Relaxed structures from a DFT study of Al on Hf's site in HfZrO4 (P21)

They can include metastable forms and reference structures, such as a clean host or a free molecule. Learned potentials proposed many of the starting structures, and made any amorphous part.

A periodic cell (AlHf15O64Zr16, net moment 1 μB), relaxed in HSE06:
96
Lattice="-0.0046 0 10.5321 10.0993 0 5.2652 -0.0023 10.1551 5.266" pbc="T T T"
O 2.198 0.644 1.817
Zr 1.186 2.489 2.385
O 2.865 3.233 3.307
O 0.151 1.276 3.764
O 5.211 1.266 3.812
O 0.193 6.402 3.866
O 0.183 3.829 4.044
O 2.832 0.745 4.53
O 7.865 0.757 4.535
O 2.86 5.798 4.559
Hf 3.86 2.537 5.071
Hf 6.235 0 5.415
Hf 1.166 5.079 5.43
O 2.192 3.283 5.952
O 7.237 3.262 5.97
O 2.195 8.342 5.982
O 9.993 1.191 6.344
O 4.857 1.252 6.434
O 4.878 6.334 6.47
O 4.87 3.796 6.687
O 7.223 0.741 7.179
O 2.179 5.78 7.193
O 7.237 5.805 7.179
O 2.184 0.721 7.273
Zr 6.228 2.532 7.718
Zr 1.159 2.571 7.719
Zr 6.263 7.609 7.743
Zr 1.207 7.597 7.755
Zr 8.917 0.001 8.03
Zr 3.871 10.141 8.043
Zr 3.875 5.066 8.059
Zr 8.93 5.096 8.071
O 2.871 3.236 8.628
O 7.9 3.293 8.598
O 2.882 8.335 8.625
O 7.961 8.336 8.627
O -0.004 1.426 8.916
O 5.087 1.258 9.099
O 5.234 6.339 9.106
O 0.179 6.371 9.139
O 5.235 3.809 9.334
O 0.189 3.858 9.329
O 5.245 8.876 9.335
O 0.184 8.903 9.359
O 7.861 0.775 9.781
O 2.853 5.822 9.818
O 7.925 5.84 9.818
O 2.54 0.704 9.955
Hf 8.918 2.547 10.327
Hf 3.877 2.596 10.384
Hf 3.879 7.598 10.363
Hf 8.97 7.673 10.379
Hf 6.229 0 10.699
Hf 1.167 5.099 10.714
Hf 6.258 5.086 10.69
Hf 1.182 10.145 10.695
O 2.216 3.34 11.247
O 7.246 3.285 11.231
O 2.228 8.384 11.267
O 7.278 8.385 11.264
O 9.948 1.274 11.629
O 4.837 1.26 11.692
O 4.878 6.344 11.727
O 9.918 6.359 11.749
O 4.874 3.807 11.938
O 9.902 3.824 11.936
O 4.894 8.874 11.958
O 9.977 8.882 11.995
O 7.229 0.754 12.432
O 7.232 5.81 12.447
O 2.176 5.843 12.461
Zr 6.245 2.549 12.998
Zr 6.254 7.599 13.014
Zr 1.195 7.658 13.045
Zr 8.925 0.023 13.328
Zr 3.849 5.075 13.322
Zr 8.921 5.094 13.343
Zr 3.883 10.091 13.275
O 7.881 3.329 13.888
O 2.906 8.321 13.882
O 7.93 8.352 13.889
O 5.221 6.339 14.371
O 5.21 3.809 14.591
O 5.233 8.884 14.608
O 0.231 9.036 14.725
O 7.894 5.856 15.088
Hf 8.956 2.503 15.608
Hf 3.864 7.596 15.647
Hf 8.927 7.626 15.647
Hf 6.238 5.053 15.96
Al 1.14 9.915 16.202
O 7.264 8.389 16.529
O 9.909 6.357 17.026
O 9.915 3.784 17.208
O 4.887 8.874 17.229
O 9.949 8.896 17.253

A periodic cell (AlHf15O64Zr16, charge -1), relaxed in HSE06:
96
Lattice="-0.0046 0 10.5321 10.0993 0 5.2652 -0.0023 10.1551 5.266" pbc="T T T"
O 2.174 0.659 1.883
Zr 1.179 2.488 2.392
O 2.861 3.233 3.312
O 0.147 1.279 3.775
O 5.205 1.267 3.829
O 0.188 6.405 3.873
O 0.176 3.832 4.051
O 2.842 0.739 4.535
O 7.851 0.749 4.542
O 2.862 5.794 4.571
Hf 3.851 2.532 5.087
Hf 1.178 0.002 5.415
Hf 6.211 0.008 5.443
Hf 1.168 5.08 5.438
O 2.179 3.285 5.948
O 7.231 3.265 5.973
O 2.223 8.351 5.989
O 10 1.215 6.346
O 4.846 1.272 6.465
O 4.878 6.339 6.48
O 4.865 3.808 6.698
O 2.156 0.727 7.173
O 7.235 0.752 7.179
O 2.172 5.787 7.201
O 7.228 5.803 7.191
Zr 1.152 2.549 7.719
Zr 6.216 2.536 7.732
Zr 1.201 7.619 7.746
Zr 6.258 7.614 7.755
Zr 8.936 0 8
Zr 3.854 10.149 8.04
Zr 3.863 5.064 8.082
Zr 8.92 5.102 8.085
O 2.857 3.244 8.601
O 7.893 3.297 8.606
O 2.886 8.333 8.627
O 7.972 8.331 8.626
O 5.159 1.247 9.107
O 5.23 6.336 9.119
O 0.173 6.374 9.134
O 5.201 3.785 9.35
O 0.177 3.859 9.337
O 0.183 8.9 9.333
O 5.252 8.875 9.341
O 7.876 0.757 9.783
O 2.843 5.828 9.829
O 7.916 5.838 9.832
O 2.702 0.68 9.853
Hf 8.91 2.543 10.331
Hf 3.797 2.473 10.357
Hf 3.875 7.615 10.38
Hf 8.983 7.696 10.386
Hf 6.231 0.003 10.699
Hf 1.16 5.099 10.717
Hf 6.235 5.064 10.698
O 2.194 3.32 11.236
O 7.241 3.275 11.235
O 2.197 8.366 11.255
O 7.276 8.395 11.268
O 9.923 1.272 11.633
O 4.852 1.257 11.721
O 4.865 6.344 11.733
O 9.915 6.366 11.75
O 9.899 3.824 11.944
O 4.874 3.802 11.966
O 4.866 8.887 11.971
O 9.995 8.894 11.965
O 7.228 0.748 12.437
O 2.162 5.824 12.472
O 7.219 5.812 12.452
Zr 6.23 2.548 13.006
Zr 6.23 7.62 13.007
Zr 1.183 7.661 13.036
Zr 8.92 0.028 13.33
Zr 3.848 5.066 13.324
Zr 8.906 5.096 13.341
Zr 3.786 10.142 13.374
O 7.871 3.333 13.891
O 2.901 8.297 13.877
O 7.928 8.35 13.877
O 10.082 1.425 14.184
O 5.223 6.334 14.375
O 5.201 3.805 14.609
O 5.238 8.873 14.615
O 0.263 9.033 14.691
O 7.895 5.852 15.098
Hf 8.947 2.5 15.613
Hf 3.877 7.597 15.647
Hf 8.923 7.634 15.635
Hf 6.234 5.054 15.967
Al 1.308 9.971 16.123
O 7.26 8.376 16.532
O 9.9 6.366 17.029
O 9.903 3.799 17.216
O 4.892 8.874 17.236
O 9.931 8.9 17.233

A periodic cell (AlHf15O64Zr16, charge +1), relaxed in DD-RSH-CAM:
96
Lattice="-0.0046 0 10.5321 10.0993 0 5.2652 -0.0023 10.1551 5.266" pbc="T T T"
O 2.345 0.816 1.68
Zr 1.138 2.574 2.428
O 2.818 3.303 3.348
O 0.145 1.278 3.741
O 5.241 1.25 3.812
O 0.161 6.39 3.826
O 0.165 3.826 4.044
O 2.799 0.784 4.413
O 7.885 0.753 4.524
O 2.81 5.871 4.515
Hf 3.851 2.528 5.062
Hf 1.175 5.073 5.424
Al 0.961 9.796 5.638
O 2.227 3.318 5.981
O 7.247 3.256 5.989
O 2.158 8.37 6.018
O 4.877 1.224 6.386
O 10.004 1.151 6.373
O 4.883 6.317 6.427
O 4.882 3.768 6.711
O 7.249 5.817 7.147
O 7.218 0.737 7.175
O 2.227 0.768 7.24
O 2.204 5.802 7.171
Zr 6.23 2.512 7.724
Zr 1.168 2.557 7.72
Zr 6.271 7.572 7.719
Zr 1.222 7.572 7.761
Zr 3.867 5.035 8.048
Zr 8.91 5.091 8.052
Zr 3.984 10.1 8.079
O 7.879 3.309 8.608
O 7.932 8.342 8.621
O 2.867 8.388 8.632
O 2.833 3.245 8.695
O 0.015 1.399 8.912
O 4.938 1.241 9.083
O 5.21 6.323 9.068
O 0.15 6.358 9.108
O 0.171 3.849 9.349
O 5.242 8.869 9.321
O 5.223 3.793 9.354
O 0.17 8.903 9.382
O 7.816 0.81 9.752
O 7.896 5.843 9.782
O 2.819 5.86 9.777
Hf 8.911 2.535 10.334
Hf 3.877 7.571 10.348
Hf 3.883 2.612 10.449
Hf 8.928 7.614 10.368
Hf 1.169 5.1 10.696
Hf 6.257 5.065 10.682
Hf 1.201 10.137 10.688
Hf 6.277 10.133 10.675
O 2.413 0.799 10.763
O 7.267 3.3 11.252
O 2.24 3.426 11.319
O 2.295 8.447 11.299
O 7.29 8.376 11.269
O 9.966 1.261 11.61
O 4.905 1.257 11.709
O 4.894 6.319 11.692
O 9.938 6.338 11.722
O 9.921 3.809 11.945
O 4.94 8.83 11.932
O 4.888 3.79 11.959
O 9.954 8.849 12.024
O 7.263 0.762 12.415
O 7.256 5.816 12.424
O 2.21 5.918 12.425
Zr 6.274 2.532 12.997
Zr 1.208 7.64 13.043
Zr 6.275 7.561 13.022
Zr 3.919 10.045 13.156
Zr 8.924 0.008 13.31
Zr 3.833 5.074 13.309
Zr 8.92 5.067 13.333
Zr 8.904 10.149 13.307
O 7.88 3.327 13.909
O 7.913 8.373 13.899
O 2.84 8.45 13.942
O 5.18 6.331 14.335
O 5.185 3.796 14.6
O 5.228 8.871 14.589
O 0.169 9.008 14.736
O 7.858 5.871 15.054
Hf 8.958 2.477 15.604
Hf 3.837 7.608 15.638
Hf 8.919 7.605 15.634
Hf 6.235 5.029 15.945
Hf 6.227 10.127 15.951
O 7.28 8.402 16.532
O 9.918 6.346 16.996
O 9.911 3.78 17.217
O 4.895 8.853 17.218
O 9.988 8.884 17.275

A periodic cell (AlHf15O64Zr16, net moment 1 μB), relaxed in DD-RSH-CAM:
96
Lattice="-0.0046 0 10.5321 10.0993 0 5.2652 -0.0023 10.1551 5.266" pbc="T T T"
O 2.19 0.65 1.844
Zr 1.195 2.464 2.388
O 2.846 3.253 3.32
O 0.122 1.276 3.74
O 5.189 1.258 3.783
O 0.178 6.4 3.844
O 0.156 3.834 4.069
O 2.814 0.76 4.523
O 7.845 0.778 4.516
O 2.839 5.819 4.538
Hf 3.855 2.52 5.069
Hf 1.169 5.068 5.427
O 2.213 3.305 5.968
O 7.257 3.281 5.987
O 2.212 8.369 6.003
O 10.013 1.176 6.319
O 4.878 1.244 6.409
O 4.895 6.329 6.448
O 4.888 3.786 6.709
O 7.245 0.761 7.163
O 2.202 5.808 7.176
O 7.261 5.83 7.164
O 2.2 0.745 7.26
Zr 6.236 2.517 7.719
Zr 1.165 2.563 7.715
Zr 6.266 7.6 7.747
Zr 1.214 7.582 7.764
Zr 3.871 5.056 8.049
Zr 3.855 10.125 8.039
Zr 8.93 5.084 8.065
O 2.853 3.26 8.641
O 7.878 3.319 8.611
O 2.862 8.353 8.644
O 7.938 8.365 8.645
O 5.063 1.26 9.069
O 5.217 6.332 9.082
O 0.162 6.363 9.118
O 5.223 3.812 9.348
O 0.171 3.857 9.346
O 0.163 8.899 9.386
O 5.232 8.864 9.355
O 7.833 0.796 9.762
O 2.838 5.835 9.8
O 7.91 5.861 9.798
O 2.525 0.693 9.943
Hf 8.912 2.535 10.328
Hf 3.886 2.596 10.377
Hf 3.877 7.583 10.365
Hf 8.968 7.666 10.381
Hf 1.176 5.081 10.711
Hf 6.271 5.076 10.688
Hf 1.189 10.129 10.698
Hf 6.24 10.139 10.677
O 7.262 3.302 11.247
O 2.234 3.342 11.259
O 2.254 8.406 11.289
O 7.301 8.404 11.286
O 9.968 1.272 11.61
O 4.843 1.25 11.667
O 4.9 6.335 11.705
O 9.94 6.357 11.73
O 4.886 3.793 11.953
O 9.92 3.82 11.957
O 4.913 8.864 11.977
O 9.998 8.875 12.024
O 7.247 0.775 12.418
O 7.254 5.833 12.432
O 2.201 5.861 12.443
Zr 6.251 2.536 13.004
Zr 1.209 7.638 13.046
Zr 6.26 7.585 13.02
Zr 8.92 0.014 13.327
Zr 3.848 5.06 13.319
Zr 8.918 5.081 13.337
Zr 3.878 10.077 13.261
Zr 8.904 10.143 13.296
O 7.861 3.35 13.899
O 2.892 8.333 13.889
O 7.908 8.373 13.907
O 10.076 1.433 14.157
O 5.204 6.332 14.347
O 5.194 3.803 14.61
O 5.216 8.882 14.625
O 0.205 9.04 14.756
O 7.875 5.872 15.069
Hf 8.952 2.492 15.606
Hf 3.856 7.588 15.644
Hf 8.921 7.61 15.65
Hf 6.244 5.041 15.958
Hf 6.229 10.139 15.965
Al 1.132 9.9 16.227
O 7.282 8.405 16.548
O 9.927 6.344 17.005
O 9.935 3.768 17.225
O 4.9 8.866 17.25
O 9.97 8.886 17.285

A periodic cell (AlHf15O64Zr16, charge -1), relaxed in DD-RSH-CAM:
96
Lattice="-0.0046 0 10.5321 10.0993 0 5.2652 -0.0023 10.1551 5.266" pbc="T T T"
O 2.194 0.678 1.868
Zr 1.187 2.471 2.391
O 2.84 3.255 3.326
O 0.124 1.274 3.744
O 5.188 1.259 3.804
O 0.171 6.402 3.85
O 0.15 3.831 4.08
O 2.821 0.757 4.517
O 7.834 0.769 4.526
O 2.841 5.814 4.554
Hf 3.847 2.518 5.084
Hf 1.171 5.069 5.438
O 2.203 3.308 5.965
O 7.251 3.286 5.992
O 2.236 8.387 6.001
O 10.027 1.203 6.315
O 4.869 1.269 6.438
O 4.897 6.333 6.458
O 4.884 3.802 6.722
O 2.18 0.75 7.16
O 7.259 0.776 7.161
O 2.2 5.817 7.182
O 7.253 5.825 7.178
Zr 1.157 2.539 7.713
Zr 6.219 2.523 7.735
Zr 1.205 7.606 7.747
Zr 6.264 7.598 7.759
Zr 3.853 10.135 8.038
Zr 3.861 5.049 8.08
Zr 8.918 5.089 8.085
O 2.834 3.264 8.617
O 7.867 3.322 8.623
O 2.863 8.358 8.643
O 7.95 8.355 8.646
O 5.136 1.238 9.08
O 5.213 6.327 9.095
O 0.156 6.367 9.11
O 5.182 3.777 9.37
O 0.156 3.851 9.36
O 0.163 8.894 9.354
O 5.235 8.865 9.364
O 2.678 0.686 9.843
O 7.853 0.779 9.769
O 2.825 5.843 9.813
O 7.898 5.861 9.817
Hf 8.902 2.531 10.331
Hf 3.79 2.45 10.353
Hf 3.871 7.599 10.38
Hf 8.983 7.688 10.385
Hf 1.164 5.083 10.713
Hf 6.241 5.052 10.694
Hf 1.183 10.139 10.682
Hf 6.214 10.148 10.708
O 2.214 3.329 11.251
O 7.262 3.297 11.253
O 2.219 8.384 11.271
O 7.3 8.416 11.288
O 9.946 1.268 11.606
O 4.867 1.247 11.699
O 4.885 6.337 11.71
O 9.936 6.362 11.729
O 4.895 3.797 11.994
O 9.918 3.819 11.969
O 4.885 8.879 11.993
O 10.008 8.889 11.988
O 7.248 0.77 12.421
O 7.24 5.834 12.44
O 2.187 5.842 12.454
Zr 6.233 2.534 13.008
Zr 1.19 7.641 13.035
Zr 6.233 7.606 13.013
Zr 8.913 0.011 13.325
Zr 3.847 5.052 13.323
Zr 8.902 5.082 13.34
Zr 8.923 10.138 13.267
Zr 3.782 10.121 13.37
O 7.848 3.353 13.905
O 2.885 8.309 13.888
O 7.903 8.373 13.896
O 10.048 1.437 14.151
O 5.204 6.328 14.351
O 5.185 3.799 14.632
O 5.217 8.865 14.642
O 0.251 9.039 14.72
O 7.875 5.87 15.082
Hf 8.94 2.488 15.618
Hf 8.917 7.617 15.638
Hf 3.869 7.583 15.651
Hf 6.24 5.042 15.966
Hf 6.235 10.14 15.964
Al 1.31 9.968 16.131
O 7.28 8.394 16.549
O 9.918 6.352 17.007
O 9.923 3.785 17.241
O 4.91 8.865 17.263
O 9.952 8.892 17.26
